Trigonal Na2Li2BaP2 from first principles

Na2Li2BaP2 was modelled from Na2Li2SrP2 (R-3m; itself a constructed crystal) by replacing Sr by Ba.

The geometry is from r2SCAN (500 eV cutoff) under symmetry constraints. Single-point runs followed with the hybrid DD-RSH-CAM+SOC. Values from the hybrid HSE06 and PBEsol follow a separate relaxation.

Computing times, on virtual CPUs of a shared AMD EPYC server
Method | k-points | One run
r2SCAN | 6×6×6 | 29 s on 1 CPU
PBEsol | 6×6×6 | 18 s on 1 CPU
r2SCAN+D3(BJ)-ATM | 6×6×6 | 15 s on 1 CPU
DD-RSH-CAM+SOC | 4×4×4 | 2.9 min on 2 CPUs
HSE06 | 4×4×4 | 39 s on 1 CPU
One run is the wall time to compute the 7-atom cell from scratch, at fixed geometry with those k-points, plus any analysis of its bands, orbitals and charges, which differs between methods. One run of DD-RSH-CAM+SOC leaves out the run for its permittivity. Semilocal runs correct the energies, forces and stresses of HSE06 for a coarse k-mesh, and a single run's time leaves them out.

The formation energy's elemental references include orthorhombic P. DD-RSH-CAM is a range-separated dielectric-dependent hybrid on PBE, with full exact exchange at short range and a share 1/ε∞ at long range. Its range is here the published mean, and isn't fitted. By the cell's electronic permittivity in r2SCAN, 1/ε∞ is 14.9%. The HSE06 k-mesh is coarse, which can put its gap about 0.05 eV off.

Trigonal, R-3m (No. 166, hexagonal axes), with a = 4.527 Å, c = 26.471 Å
Li 6c (0, 0, 0.4206)
Na 6c (0, 0, 0.1361)
P 6c (0, 0, 0.2507)
Ba 3a (0, 0, 0)

Property | Method and value
Band gap (eV) | r2SCAN gives 1.28, HSE06 gives 1.56, PBEsol gives 0.86, DD-RSH-CAM+SOC gives 1.76
Formation energy (eV/atom) | r2SCAN gives −0.816, HSE06 gives −0.757, PBEsol gives −0.677
Volume per atom (Å³) | r2SCAN gives 22.37, HSE06 gives 22.21, PBEsol gives 21.83
Mean static permittivity | r2SCAN gives 15.6
Bulk modulus (GPa) | HSE06 gives 36, PBEsol gives 36
Harmonic-mean electron mass (m_e) | r2SCAN gives 0.419, HSE06 gives 0.395, PBEsol gives 0.375
Harmonic-mean hole mass (m_e) | HSE06 gives 0.49
Long-wavelength refractive index | r2SCAN gives 2.59
Shear modulus (GPa) | HSE06 gives 28, PBEsol gives 27
Debye temperature from elasticity (K) | HSE06 gives 370, PBEsol gives 364

In r2SCAN the gap is indirect; the valence edge is mainly P p.

At 0 K, r2SCAN finds no imaginary vibration at the zone centre.